Relaxed surfaces of KBaTaPdO6 (Pnnm)

Miller indices refer to the conventional cell with roughly a = 18.8 Å, b = 9.8 Å, c = 5.7 Å. A slab's termination, or an adsorbate's site, needn't be the most stable one. Unless it was free, the lattice is the bulk crystal's, which may come from another functional.

A (010) slab (16 Ba, 16 K, 96 O, 16 Pd and 16 Ta atoms), relaxed in r2SCAN+rVV10 with the first 102 atoms held:
160
Lattice="5.686 0 0 0 18.8206 0 0 0 36.9831" pbc="T T F"
O 2.843 4.688 12.078
O 1.397 2.289 12.698
O 4.289 2.289 12.698
O 1.369 7.132 12.745
O 4.317 7.132 12.745
O 1.557 14.103 12.826
O 4.129 14.103 12.826
O 0 0 13.566
K 2.843 0 13.566
Pd 2.843 3.37 13.574
Pd 2.843 6.039 13.551
O 0 9.41 13.566
K 2.843 9.41 13.566
Pd 2.843 12.782 13.58
Pd 2.843 15.45 13.557
O 1.557 4.718 14.305
O 4.129 4.718 14.305
O 1.369 11.688 14.386
O 4.317 11.688 14.386
O 1.397 16.532 14.433
O 4.289 16.532 14.433
O 2.843 14.133 15.053
O 2.843 2.272 15.248
K 0 2.486 15.209
Ba 0 6.948 15.2
O 2.843 7.113 15.25
Ta 0 10.565 15.233
Ba 0 14.105 15.211
Ta 0 17.69 15.185
O 1.41 9.373 16.018
O 4.276 9.373 16.018
O 1.433 18.784 16.039
O 4.253 18.784 16.039
Ta 2.843 1.155 16.824
Ba 2.843 4.694 16.846
O 0 11.682 16.809
K 2.843 11.897 16.848
O 0 16.523 16.807
Ta 2.843 8.279 16.872
Ba 2.843 16.358 16.857
O 0 4.722 17.004
O 1.446 7.121 17.625
O 4.24 7.121 17.625
O 1.474 2.278 17.671
O 4.212 2.278 17.671
O 1.286 14.128 17.752
O 4.4 14.128 17.752
K 0 0 18.492
O 2.843 0 18.492
Pd 0 3.372 18.477
Pd 0 6.04 18.5
K 0 9.41 18.492
O 2.843 9.41 18.492
Pd 0 12.78 18.483
Pd 0 15.449 18.506
O 1.286 4.692 19.231
O 4.4 4.692 19.231
O 1.474 16.543 19.312
O 4.212 16.543 19.312
O 1.446 11.699 19.359
O 4.24 11.699 19.359
O 0 14.098 19.979
Ba 2.843 2.463 20.127
K 2.843 6.924 20.135
Ta 2.843 10.541 20.111
Ba 2.843 14.126 20.137
O 0 2.297 20.176
O 0 7.139 20.174
Ta 2.843 17.666 20.159
O 1.433 0.037 20.944
O 4.253 0.037 20.944
O 1.41 9.447 20.965
O 4.276 9.447 20.965
O 2.843 11.707 21.733
O 2.843 16.549 21.735
Ta 0 1.131 21.798
Ba 0 4.716 21.772
Ta 0 8.255 21.751
Ba 0 11.873 21.783
K 0 16.334 21.774
O 2.843 4.688 21.93
O 1.397 2.289 22.551
O 4.289 2.289 22.551
O 1.369 7.132 22.597
O 4.317 7.132 22.597
O 1.557 14.103 22.678
O 4.129 14.103 22.678
O 0 0 23.418
K 2.843 0 23.418
Pd 2.843 3.37 23.426
Pd 2.843 6.039 23.404
O 0 9.41 23.418
K 2.843 9.41 23.418
Pd 2.843 12.782 23.432
Pd 2.843 15.45 23.409
O 1.557 4.718 24.157
O 4.129 4.718 24.157
O 1.369 11.688 24.238
O 4.317 11.688 24.238
O 1.397 16.532 24.285
O 4.289 16.532 24.285
O 2.843 14.133 24.906
O 1.244 14.018 8.042
O 4.442 14.018 8.042
K 0 0.047 8.598
Pd 0 12.687 8.7
O 2.843 0.178 8.843
Pd 0 15.37 8.797
O 1.458 11.525 9.449
O 4.228 11.525 9.449
O 1.411 16.611 9.395
O 4.275 16.611 9.395
O 0 13.885 10.195
Ba 2.843 14.2 10.203
Ta 2.843 17.699 10.189
Ba 2.843 2.278 10.338
O 0 2.322 10.351
O 0 6.905 10.398
K 2.843 6.978 10.363
Ta 2.843 10.602 10.387
O 1.461 9.329 11.005
O 4.225 9.329 11.005
O 1.431 0.016 11.131
O 4.255 0.016 11.131
Ta 0 8.133 11.767
O 2.843 16.484 11.834
Ta 0 1.131 11.891
O 2.843 11.671 11.895
Ba 0 4.652 11.99
Ba 0 11.746 11.991
K 0 16.446 11.969
K 0 2.456 24.98
Ba 0 7.085 25.019
Ba 0 14.055 24.994
O 2.843 2.249 25.075
O 2.843 7.065 25.126
Ta 0 17.624 25.149
Ta 0 10.595 25.159
O 1.399 9.373 25.866
O 4.287 9.373 25.866
O 1.499 18.652 26.022
O 4.187 18.652 26.022
Ta 2.843 1.239 26.584
O 0 11.759 26.63
O 0 16.341 26.559
Ba 2.843 16.403 26.559
K 2.843 11.73 26.67
O 0 4.552 26.813
Ba 2.843 4.792 26.777
Ta 2.843 8.364 26.849
O 1.461 2.087 27.548
O 4.225 2.087 27.548
O 1.406 7.172 27.554
O 4.28 7.172 27.554
Pd 0 5.943 28.219
O 2.843 9.551 28.222
Pd 0 3.258 28.251
K 0 9.566 28.41
O 1.246 4.589 28.944
O 4.44 4.589 28.944

A (010) slab (16 Ba, 16 K, 96 O, 16 Pd and 16 Ta atoms), relaxed in r2SCAN+rVV10:
160
Lattice="5.686 0 0 0 18.8206 0 0 0 35.5253" pbc="T T F"
O 5.649 0.235 7.52
O 5.651 9.514 7.559
K 5.65 16.383 8.511
Ba 5.651 11.984 8.649
Ba 5.651 4.72 8.727
O 2.808 4.719 8.776
O 2.808 11.626 8.813
O 2.808 16.56 8.817
Ta 5.652 8.332 8.91
Ta 5.652 1.177 9.012
O 1.393 7.152 9.129
O 4.226 7.151 9.128
O 1.415 2.338 9.244
O 4.205 2.34 9.248
O 1.513 14.077 9.674
O 4.103 14.077 9.674
Pd 2.808 3.39 10.239
Pd 2.808 6.074 10.199
K 2.808 18.678 10.309
O 5.652 0.007 10.45
K 2.808 9.526 10.385
Pd 2.808 12.765 10.393
Pd 2.808 15.426 10.356
O 5.651 9.342 10.456
O 1.498 4.694 10.998
O 4.116 4.695 10.999
O 1.316 11.65 11.215
O 4.3 11.65 11.215
O 1.351 16.537 11.26
O 4.265 16.537 11.26
O 2.808 2.239 11.953
O 2.808 7.158 11.957
O 2.808 14.124 11.979
Ba 5.651 14.104 11.981
K 5.651 2.485 12.111
Ba 5.651 6.918 12.101
Ta 5.651 10.65 12.127
Ta 5.651 17.586 12.063
O 1.369 9.368 12.842
O 4.247 9.368 12.843
O 1.399 18.771 12.862
O 4.217 18.771 12.862
Ta 2.808 1.124 13.577
Ba 2.808 4.671 13.594
Ta 2.808 8.295 13.65
O 5.651 11.688 13.692
K 2.808 11.982 13.668
Ba 2.808 16.248 13.651
O 5.651 16.506 13.674
O 5.651 4.717 13.779
O 1.447 2.295 14.425
O 4.169 2.295 14.425
O 1.415 7.09 14.383
O 4.201 7.09 14.383
O 1.248 14.119 14.622
O 4.368 14.119 14.622
O 2.808 0.021 15.307
K 5.651 0.003 15.3
Pd 5.651 3.361 15.257
Pd 5.651 6.028 15.291
O 2.808 9.388 15.299
K 5.651 9.389 15.325
Pd 5.651 12.783 15.353
Pd 5.651 15.438 15.364
O 1.256 4.682 16.011
O 4.36 4.682 16.011
O 1.439 16.538 16.139
O 4.177 16.538 16.139
O 1.414 11.694 16.199
O 4.202 11.694 16.199
O 5.651 14.097 16.839
Ba 2.808 2.437 16.886
K 2.808 6.925 16.912
Ta 2.808 10.529 16.929
O 5.651 2.275 16.95
O 5.651 7.134 16.968
Ba 2.808 14.12 16.991
Ta 2.808 17.662 16.957
O 1.396 0.026 17.754
O 4.22 0.026 17.754
O 1.377 9.436 17.772
O 4.239 9.436 17.771
Ba 5.651 4.709 18.534
Ta 5.651 1.118 18.596
Ta 5.651 8.252 18.568
O 2.808 11.686 18.575
Ba 5.651 11.847 18.639
K 5.651 16.335 18.614
O 2.808 16.544 18.558
O 2.808 4.687 18.686
O 1.359 2.283 19.326
O 4.257 2.284 19.326
O 1.334 7.128 19.386
O 4.282 7.128 19.387
O 1.517 14.093 19.514
O 4.099 14.093 19.514
Pd 2.808 3.373 20.173
Pd 2.808 6.027 20.161
K 2.808 9.413 20.225
O 5.651 9.431 20.218
Pd 2.808 15.438 20.234
K 2.808 18.799 20.2
O 5.651 18.799 20.227
Pd 2.808 12.772 20.269
O 1.525 4.709 20.903
O 4.091 4.709 20.904
O 1.326 11.705 21.1
O 4.29 11.705 21.1
O 1.358 16.5 21.142
O 4.258 16.501 21.142
O 2.808 14.127 21.746
O 2.808 2.278 21.833
K 5.651 2.571 21.858
Ba 5.651 6.838 21.875
O 2.808 7.095 21.851
Ta 5.651 10.534 21.948
Ba 5.651 14.081 21.931
Ta 5.651 17.705 21.875
O 1.374 9.361 22.664
O 4.242 9.36 22.663
O 1.404 18.778 22.683
O 4.212 18.778 22.683
Ta 2.808 1.239 23.398
K 2.808 11.895 23.414
Ba 2.808 16.328 23.424
Ba 2.808 4.694 23.545
O 5.651 4.714 23.546
Ta 2.808 8.176 23.462
O 5.651 11.65 23.572
O 5.651 16.569 23.568
O 1.457 2.24 24.31
O 4.159 2.24 24.31
O 1.422 7.127 24.265
O 4.194 7.126 24.265
O 1.273 14.105 24.527
O 4.341 14.104 24.527
K 5.651 0.116 25.14
Pd 5.651 3.354 25.132
O 2.809 9.417 25.075
O 2.808 18.752 25.07
Pd 5.651 6.015 25.169
K 5.651 9.268 25.217
Pd 5.651 12.801 25.287
Pd 5.651 15.484 25.326
O 1.26 4.666 25.851
O 4.356 4.666 25.851
O 4.258 11.748 26.281
O 1.362 11.751 26.277
O 1.383 16.562 26.397
O 4.236 16.563 26.396
Ta 2.809 10.587 26.513
Ta 2.809 17.742 26.615
O 5.651 2.216 26.712
O 5.651 7.15 26.708
O 5.651 14.129 26.749
Ba 2.808 14.13 26.799
Ba 2.808 2.574 26.877
K 2.807 6.972 27.014
O 2.808 0.104 27.966
O 2.806 9.645 28.005

A (001) slab (16 Ba, 16 K, 96 O, 16 Pd and 16 Ta atoms), relaxed in r2SCAN+rVV10:
160
Lattice="9.8521 0 0 0 18.8206 0 0 0 27.1491" pbc="T T F"
O 5.679 7.073 8.034
O 4.173 11.748 8.034
O 8.99 4.68 8.124
O 2.524 9.214 8.092
O 7.328 9.607 8.092
O 0.862 14.141 8.124
O 5.633 2.495 8.238
O 4.219 16.325 8.238
K 0 9.41 8.941
Ba 6.538 4.86 9.089
Ta 6.554 8.303 9.133
Ta 3.298 10.517 9.133
Ba 3.315 13.961 9.089
O 4.926 0 9.211
Ba 3.335 7.055 9.2
O 8.257 7.246 9.203
O 1.595 11.575 9.203
Ba 6.517 11.765 9.2
O 8.172 2.087 9.295
O 1.681 16.733 9.295
K 0 0 9.401
Ta 6.357 1.347 9.447
K 3.227 2.58 9.391
Pd 9.733 3.364 9.356
O 1.373 4.669 9.358
Pd 9.73 6.03 9.385
Pd 0.122 12.791 9.385
O 8.479 14.151 9.358
Pd 0.119 15.457 9.356
K 6.625 16.24 9.391
Ta 3.495 17.474 9.447
O 4.926 9.41 9.456
O 2.478 0.101 10.634
O 9.033 4.61 10.64
O 0.886 7.263 10.581
O 8.967 11.558 10.581
O 0.819 14.211 10.64
O 7.374 18.719 10.634
O 0.815 2.235 10.709
O 5.795 7.05 10.67
O 4.057 11.77 10.67
O 9.037 16.586 10.709
O 7.376 9.358 10.844
O 2.476 9.463 10.844
O 4.206 4.705 10.852
O 5.646 14.115 10.852
O 5.803 2.192 10.971
O 4.049 16.629 10.971
O 0 0 12.114
Ta 1.696 1.122 12.138
Pd 4.957 6.06 12.135
K 8.159 6.999 12.125
O 3.241 7.117 12.088
Ta 1.628 8.316 12.072
K 4.926 9.41 12.129
Ta 8.224 10.505 12.072
O 6.611 11.704 12.088
K 1.693 11.821 12.125
Pd 4.896 12.761 12.135
Ta 8.156 17.699 12.138
O 3.219 2.314 12.213
Ba 1.675 4.691 12.155
O 6.414 4.695 12.184
O 0 9.41 12.207
O 3.438 14.125 12.184
Ba 8.177 14.13 12.155
O 6.633 16.506 12.213
K 4.926 0 12.266
Ba 8.232 2.433 12.258
Pd 4.899 3.412 12.251
Pd 4.953 15.409 12.251
Ba 1.62 16.388 12.258
O 0.837 7.02 13.412
O 9.015 11.8 13.412
O 7.383 0.107 13.472
O 0.81 2.246 13.516
O 4.154 4.755 13.47
O 5.698 14.065 13.47
O 9.042 16.574 13.516
O 2.469 18.713 13.472
O 5.737 7.164 13.633
O 4.116 11.656 13.633
O 5.763 2.39 13.737
O 9.08 4.655 13.679
O 2.457 9.303 13.677
O 7.395 9.518 13.677
O 0.772 14.166 13.679
O 4.089 16.431 13.737
O 4.926 0 14.942
Pd 9.825 5.998 14.898
Ba 3.306 6.977 14.891
O 8.145 7.096 14.936
K 0 9.41 14.883
O 1.707 11.725 14.936
Ba 6.546 11.843 14.891
Pd 0.027 12.822 14.898
K 0 0 15.02
K 3.233 2.411 15.025
Pd 0.031 3.351 15.014
O 1.488 4.715 14.965
Ba 6.601 4.719 14.994
Ta 6.622 8.288 15.011
O 4.926 9.41 15.035
Ta 3.23 10.532 15.011
Ba 3.251 14.101 14.994
O 8.364 14.105 14.965
Pd 9.822 15.47 15.014
K 6.619 16.409 15.025
Ta 6.554 1.094 15.077
O 8.167 2.293 15.061
O 1.685 16.527 15.061
Ta 3.298 17.726 15.077
O 0.877 7.219 16.178
O 8.975 11.602 16.178
O 2.45 0.053 16.305
O 9.132 4.705 16.297
O 0.72 14.115 16.297
O 7.402 18.768 16.305
O 5.741 7.176 16.44
O 4.111 11.645 16.44
O 0.869 2.36 16.479
O 4.107 4.8 16.509
O 7.404 9.309 16.515
O 2.448 9.512 16.515
O 5.745 14.02 16.509
O 8.983 16.461 16.479
O 5.812 2.148 16.568
O 4.041 16.673 16.568
O 0 0 17.693
Ta 1.431 8.063 17.702
K 4.926 9.41 17.748
Ta 8.421 10.757 17.702
Pd 4.804 3.38 17.764
O 6.299 4.741 17.791
Pd 4.807 6.046 17.793
K 8.153 6.83 17.759
K 1.699 11.991 17.759
Pd 5.045 12.774 17.793
O 3.553 14.079 17.791
Pd 5.048 15.44 17.764
O 3.331 2.165 17.946
Ba 8.261 2.355 17.949
O 3.245 7.323 17.854
O 0 9.41 17.938
O 6.607 11.497 17.854
Ba 1.591 16.465 17.949
O 6.521 16.656 17.946
Ta 1.628 1.107 18.016
Ta 8.224 17.713 18.016
Ba 1.611 4.55 18.06
Ba 8.241 14.27 18.06
K 4.926 0 18.208
O 0.707 6.915 18.911
O 9.145 11.906 18.911
O 4.064 4.731 19.025
O 5.788 14.09 19.025
O 7.45 0.196 19.057
O 0.753 2.338 19.115
O 9.099 16.483 19.115
O 2.402 18.624 19.057

A (101) slab (16 Ba, 16 K, 96 O, 16 Pd and 16 Ta atoms), relaxed in r2SCAN+rVV10:
160
Lattice="9.8521 0 0 0 19.6607 0 0 0 28.1242" pbc="T T F"
O 2.455 18.441 7.213
K 6.693 17.023 8.043
O 5.224 19.553 8.182
O 5.648 2.624 8.336
Ta 3.606 18.607 8.55
K 0.102 19.381 8.578
O 9.01 4.793 8.839
O 5.695 14.562 8.806
Ta 6.471 1.2 9.112
O 8.231 1.934 9.178
O 4.143 16.984 9.266
O 5.619 7.034 9.407
K 3.224 2.548 9.464
O 9.074 16.844 9.469
Pd 9.778 3.177 9.627
Pd 4.76 12.955 9.607
Ba 6.565 4.684 9.816
O 7.42 19.094 9.83
O 2.587 19.329 9.93
O 1.387 4.467 10.031
O 3.423 14.371 9.976
O 7.127 9.488 10.065
Ba 8.219 14.287 10.109
O 2.358 9.062 10.182
O 4.109 11.329 10.29
Pd 9.711 5.735 10.443
Pd 4.943 15.523 10.386
Ba 3.279 6.71 10.523
O 0.852 1.678 10.604
O 8.223 6.961 10.574
O 8.894 11.846 10.682
O 5.798 1.498 10.802
Ta 6.475 7.954 10.79
K 9.682 9.308 10.807
Ba 1.625 16.413 10.759
O 6.628 16.541 10.755
Ta 8.215 17.662 10.965
O 5.628 13.835 11.182
O 9.039 4.04 11.263
O 0.054 18.802 11.274
O 4.207 4.033 11.436
O 4.823 8.901 11.414
Ta 3.148 10.025 11.515
O 0.722 13.983 11.501
K 4.975 18.715 11.51
Ta 1.648 0.266 11.764
O 1.692 11.253 11.906
O 5.789 6.339 11.966
O 0.862 6.559 11.97
Ba 6.595 11.225 11.957
O 3.215 1.346 12.061
Ba 8.216 1.45 12.14
O 4.033 16.173 12.074
O 9.015 16.291 12.136
Pd 0.016 12.284 12.278
Pd 4.899 2.376 12.387
O 2.453 18.366 12.61
O 6.408 3.632 12.695
Ba 1.651 3.701 12.711
O 7.383 8.584 12.743
Ba 3.241 13.478 12.735
O 7.393 18.581 12.668
O 2.456 8.666 12.847
O 8.37 13.525 12.75
Pd 4.94 4.954 13.04
O 4.139 10.915 13.16
Pd 9.84 14.792 13.2
O 0.782 0.933 13.327
K 8.174 5.922 13.29
O 3.232 6 13.292
O 9.015 10.777 13.316
K 6.573 15.623 13.425
O 5.759 0.996 13.534
O 1.692 15.815 13.451
Ta 1.626 7.17 13.695
O 4.147 3.312 13.939
Ta 3.312 16.916 13.85
K 4.92 8.212 13.995
O 0.785 13.163 13.991
O 4.924 18.023 14.017
O 9.85 8.179 14.107
O 5.711 13.04 14.133
K 9.846 17.991 14.13
O 9.073 3.23 14.185
Ta 8.238 9.286 14.274
Ta 6.552 19.032 14.43
O 0.833 5.546 14.591
O 6.618 10.387 14.674
K 1.647 10.579 14.699
O 8.158 0.541 14.833
K 3.248 0.62 14.834
O 5.708 5.609 14.797
O 4.089 15.426 14.809
Pd 4.914 11.411 14.924
O 9.065 15.287 14.965
Pd 0.014 1.587 15.085
O 7.382 17.536 15.278
Ba 6.577 2.84 15.413
O 1.482 2.91 15.43
O 3.444 12.678 15.374
Ba 8.167 12.724 15.389
O 2.457 17.618 15.381
O 2.467 7.621 15.457
O 7.379 7.836 15.514
Pd 9.825 4.166 15.737
Pd 4.942 13.918 15.846
Ba 3.29 5.092 15.984
O 4.089 9.911 15.988
O 8.141 5.196 16.064
O 8.96 10.03 16.05
O 0.863 0.203 16.158
O 6.618 14.95 16.218
Ba 1.669 14.977 16.167
O 5.788 19.643 16.155
Ta 6.574 6.275 16.36
K 0.049 7.487 16.614
O 5.648 12.219 16.623
Ta 8.074 16.178 16.609
O 9.133 2.509 16.689
O 9.749 17.301 16.71
O 4.112 2.502 16.862
O 4.98 7.4 16.85
O 0.702 12.368 16.942
Ta 3.288 8.54 17.159
O 0.872 5.044 17.323
K 4.756 16.894 17.318
Ta 1.549 18.249 17.335
O 1.702 9.661 17.369
Ba 6.551 9.789 17.366
O 3.968 14.356 17.443
O 5.778 4.864 17.52
O 3.297 19.241 17.55
Ba 8.206 19.493 17.601
Pd 4.785 0.807 17.681
Pd 0.017 10.68 17.739
O 9.035 14.873 17.834
O 7.284 17.14 17.943
Ba 3.293 11.915 18.016
O 6.313 2.075 18.093
O 8.35 11.832 18.148
O 2.201 16.714 18.059
O 7.513 6.873 18.194
Ba 1.639 1.857 18.308
O 2.494 7.108 18.294
Pd 4.852 3.365 18.498
Pd 9.686 13.247 18.518
K 8.15 3.993 18.661
O 4.148 9.358 18.656
O 0.693 19.168 18.717
O 3.305 4.608 18.946
O 9.069 9.218 18.858
Ta 1.545 5.342 19.012
O 4.083 1.748 19.285
O 0.769 11.64 19.318
K 5.028 6.821 19.547
Ta 8.532 7.595 19.574
O 0.722 3.917 19.789
O 0.298 6.649 19.942
K 1.767 9.18 20.081
O 7.381 7.761 20.912

A (101) slab (16 Ba, 16 K, 96 O, 16 Pd and 16 Ta atoms), relaxed in r2SCAN+rVV10:
160
Lattice="9.8521 0 0 0 19.6607 0 0 0 28.1242" pbc="T T F"
O 2.461 18.427 7.204
K 6.699 17.029 8.033
O 5.224 19.555 8.168
O 5.635 2.64 8.343
Ta 3.61 18.602 8.541
K 0.104 19.424 8.555
O 5.696 14.562 8.807
O 9.046 4.78 8.872
Ta 6.467 1.211 9.092
O 8.224 1.918 9.128
O 4.155 16.981 9.26
K 3.201 2.572 9.423
Pd 9.828 3.118 9.527
O 5.635 7.012 9.454
O 9.069 16.833 9.465
Pd 4.762 12.955 9.608
O 7.414 19.085 9.831
Ba 6.62 4.652 9.909
O 2.586 19.307 9.925
O 1.372 4.467 10.046
O 3.423 14.371 9.976
O 7.14 9.491 10.068
Ba 8.218 14.301 10.112
O 2.368 9.061 10.185
O 4.119 11.335 10.317
Pd 4.946 15.522 10.384
Pd 9.72 5.687 10.461
Ba 3.29 6.7 10.536
O 0.839 1.647 10.583
O 8.201 6.905 10.622
O 8.906 11.831 10.69
Ba 1.621 16.424 10.745
O 5.814 1.504 10.799
Ta 6.518 7.961 10.814
K 9.696 9.265 10.849
O 6.631 16.533 10.757
Ta 8.212 17.676 10.954
O 5.633 13.834 11.184
O 0.055 18.787 11.266
O 4.199 4.038 11.435
O 4.836 8.908 11.426
O 8.955 4.288 11.509
Ta 3.162 10.009 11.523
O 0.729 13.972 11.498
K 4.977 18.727 11.502
Ta 1.638 0.273 11.743
O 1.695 11.243 11.92
O 3.205 1.347 12.03
O 5.764 6.349 11.999
O 0.891 6.547 11.96
Ba 6.59 11.227 11.965
Ba 8.219 1.515 12.114
O 4.037 16.175 12.075
O 9.017 16.28 12.128
Pd 0.023 12.272 12.277
Pd 4.886 2.375 12.377
O 2.452 18.364 12.612
O 6.388 3.625 12.705
Ba 1.598 3.713 12.695
O 7.379 8.587 12.742
Ba 3.245 13.477 12.73
O 8.374 13.518 12.744
O 7.397 18.585 12.663
O 2.463 8.661 12.855
Pd 4.923 4.951 13.048
O 4.142 10.917 13.176
Pd 9.841 14.788 13.19
O 0.762 0.945 13.308
O 3.225 5.992 13.306
K 8.155 5.953 13.345
O 9.013 10.774 13.319
K 6.579 15.634 13.421
O 1.691 15.81 13.448
O 5.746 0.989 13.52
Ta 1.632 7.159 13.706
Ta 3.313 16.922 13.83
O 4.125 3.314 13.92
K 4.916 8.207 14.014
O 0.781 13.154 13.983
O 4.924 18.023 14.024
O 9.85 8.18 14.1
O 5.707 13.048 14.141
K 9.842 17.995 14.11
O 9.051 3.227 14.204
Ta 8.239 9.28 14.294
Ta 6.558 19.043 14.418
O 0.82 5.552 14.604
O 6.617 10.392 14.676
K 1.653 10.568 14.704
O 8.151 0.55 14.818
K 3.229 0.589 14.779
O 5.688 5.596 14.817
O 4.087 15.429 14.805
Pd 4.915 11.415 14.934
O 9.068 15.286 14.948
Pd 9.849 1.59 15.076
O 7.389 17.542 15.269
Ba 6.524 2.829 15.429
O 1.462 2.916 15.419
O 3.447 12.685 15.38
Ba 8.171 12.726 15.395
O 2.453 17.615 15.382
O 2.471 7.617 15.462
O 7.378 7.838 15.512
Pd 9.812 4.167 15.747
Pd 4.949 13.93 15.847
Ba 3.293 5.027 16.01
O 4.091 9.922 15.996
O 8.963 10.027 16.049
O 0.838 0.192 16.125
O 8.131 5.194 16.094
Ba 1.664 14.975 16.159
O 6.621 14.96 16.204
O 5.817 19.655 16.165
Ta 6.564 6.268 16.381
O 4.029 2.254 16.616
K 0.051 7.476 16.622
O 5.655 12.23 16.626
Ta 8.088 16.193 16.602
O 9.125 2.504 16.69
O 9.762 17.295 16.698
O 4.981 7.415 16.859
O 0.707 12.368 16.94
Ta 3.286 8.526 17.17
O 0.888 5.038 17.325
K 4.77 16.938 17.275
Ta 1.592 18.241 17.311
O 1.705 9.67 17.367
Ba 6.547 9.779 17.38
O 3.98 14.371 17.434
O 5.765 4.894 17.541
O 3.275 19.297 17.502
Ba 8.216 19.502 17.588
Pd 4.794 0.854 17.663
Pd 0.02 10.68 17.741
O 9.045 14.868 17.808
O 7.294 17.142 17.939
Ba 3.292 11.901 18.012
O 6.298 2.075 18.079
O 8.349 11.831 18.148
O 2.214 16.711 18.056
Ba 1.694 1.89 18.215
O 7.512 6.895 18.199
O 2.488 7.118 18.294
Pd 9.688 13.247 18.516
Pd 4.902 3.424 18.597
K 8.127 3.97 18.701
O 4.142 9.369 18.659
O 0.709 19.191 18.67
O 9.081 9.221 18.865
O 3.298 4.624 18.997
Ta 1.541 5.331 19.033
O 4.12 1.761 19.253
O 0.77 11.64 19.317
K 5.03 6.779 19.569
Ta 8.536 7.6 19.583
O 0.709 3.902 19.781
O 0.298 6.648 19.956
K 1.773 9.173 20.091
O 7.387 7.776 20.92

A (110) slab (16 Ba, 16 K, 96 O, 16 Pd and 16 Ta atoms), relaxed in r2SCAN+rVV10 with the first 92 atoms held:
160
Lattice="5.686 0 0 0 21.2433 0 0 0 33.8439" pbc="T T F"
O 0 13.858 12.131
O 1.369 8.451 12.228
O 4.317 8.451 12.228
Ba 2.843 13.734 12.251
O 0 6.052 12.558
K 2.843 6.052 12.558
K 0 16.674 12.558
O 2.843 16.674 12.558
O 1.369 3.654 12.887
O 4.317 3.654 12.887
Ba 2.843 19.614 12.864
O 0 19.49 12.985
Ba 0 1.13 13.277
O 2.843 1.179 13.43
Ta 0 7.849 13.499
Pd 2.843 3.059 14.109
O 1.286 12.174 14.079
O 4.4 12.174 14.079
Pd 0 13.693 14.134
K 2.843 9.778 14.313
O 1.474 15.037 14.341
O 4.212 15.037 14.341
O 0 9.569 14.378
Ta 2.843 16.424 14.57
O 1.41 7.157 14.748
O 4.276 7.157 14.748
O 1.433 17.844 14.713
O 4.253 17.844 14.713
Ta 0 19.21 14.963
Ba 0 4.629 15.148
O 2.843 4.799 15.115
O 1.397 20.585 15.092
O 4.289 20.585 15.092
Pd 2.843 0.705 15.367
O 1.557 2.238 15.389
O 4.129 2.238 15.389
Pd 0 11.319 15.351
Ta 2.843 6.584 16.012
O 0 13.18 16.066
Ba 2.843 13.278 16.193
O 2.843 16.166 16.484
O 1.446 10.767 16.629
O 4.24 10.767 16.629
K 0 15.994 16.619
K 0 8.337 16.922
O 2.843 8.337 16.922
O 0 18.959 16.922
K 2.843 18.959 16.922
K 0 0.68 17.225
O 1.446 5.907 17.215
O 4.24 5.907 17.215
O 2.843 0.508 17.359
Ba 2.843 3.396 17.651
O 0 3.494 17.778
Ta 2.843 10.09 17.832
Pd 0 5.355 18.493
O 1.557 14.436 18.455
O 4.129 14.436 18.455
Pd 2.843 15.969 18.477
O 2.843 11.876 18.729
Ba 0 12.045 18.696
O 1.397 17.333 18.752
O 4.289 17.333 18.752
Ta 0 18.708 18.881
O 1.41 9.517 19.096
O 4.276 9.517 19.096
O 1.433 20.073 19.131
O 4.253 20.073 19.131
Ta 2.843 0.25 19.274
O 1.474 1.638 19.503
O 4.212 1.638 19.503
K 2.843 6.896 19.531
O 0 7.105 19.466
Pd 0 2.981 19.71
Pd 2.843 13.615 19.735
O 1.286 4.5 19.765
O 4.4 4.5 19.765
Ta 0 8.825 20.345
O 2.843 15.496 20.414
Ba 0 15.544 20.567
O 0 18.427 20.859
O 1.369 13.02 20.957
O 4.317 13.02 20.957
Ba 2.843 18.303 20.98
K 0 0 21.286
O 2.843 0 21.286
O 0 10.622 21.286
K 2.843 10.622 21.286
Ba 2.843 2.94 21.593
O 1.369 8.223 21.616
O 4.317 8.223 21.616
O 0 2.816 21.713
K 0 3.962 7.795
O 1.439 6.146 7.954
O 4.247 6.146 7.954
K 2.843 14.51 8.058
O 0 14.594 8.244
O 2.843 3.644 8.354
K 0 17.222 8.603
O 2.843 17.31 8.661
Ta 2.843 5.397 8.937
Ba 2.843 19.876 9.02
O 0 20.208 9.025
Ba 0 7.564 9.585
Pd 0 0.861 9.794
O 1.565 9.882 9.775
O 4.121 9.882 9.775
Pd 2.843 11.384 9.818
O 1.439 12.787 9.927
O 4.247 12.787 9.927
Ta 0 14.116 9.996
O 2.843 7.302 10.091
O 1.403 4.974 10.432
O 4.283 4.974 10.432
O 1.445 15.525 10.406
O 4.241 15.525 10.406
O 0 2.621 10.485
Ta 2.843 16.859 10.511
K 2.843 2.492 10.832
O 1.479 18.366 10.781
O 4.207 18.366 10.781
Pd 2.843 8.987 10.995
Pd 0 19.672 10.969
O 1.358 21.148 10.991
O 4.328 21.148 10.991
Ta 0 4.387 11.584
O 2.843 10.947 11.689
Ba 0 10.982 11.794
Ba 0 5.791 22.023
O 2.843 5.673 22.144
Ta 0 12.336 22.282
Pd 2.843 7.562 22.812
O 1.37 16.819 22.829
O 4.316 16.819 22.829
K 2.843 14.23 22.898
Pd 0 18.254 22.879
O 1.474 19.596 23.064
O 4.212 19.596 23.064
O 0 14.156 23.163
O 1.454 11.821 23.439
O 4.232 11.821 23.439
Ta 2.843 21 23.408
Ta 0 2.57 23.542
O 1.381 1.139 23.569
O 4.305 1.139 23.569
O 2.843 9.284 23.707
O 1.387 3.821 23.925
O 4.299 3.821 23.925
Pd 2.843 5.205 24.086
O 1.565 6.715 24.075
O 4.121 6.715 24.075
Pd 0 15.83 24.07
Ba 0 9.006 24.368
Ta 2.843 10.866 24.677
O 0 17.727 24.834
Ba 2.843 17.951 24.801
O 2.843 20.508 25.202
K 0 20.58 25.257
O 1.461 10.599 25.838
O 4.225 10.599 25.838
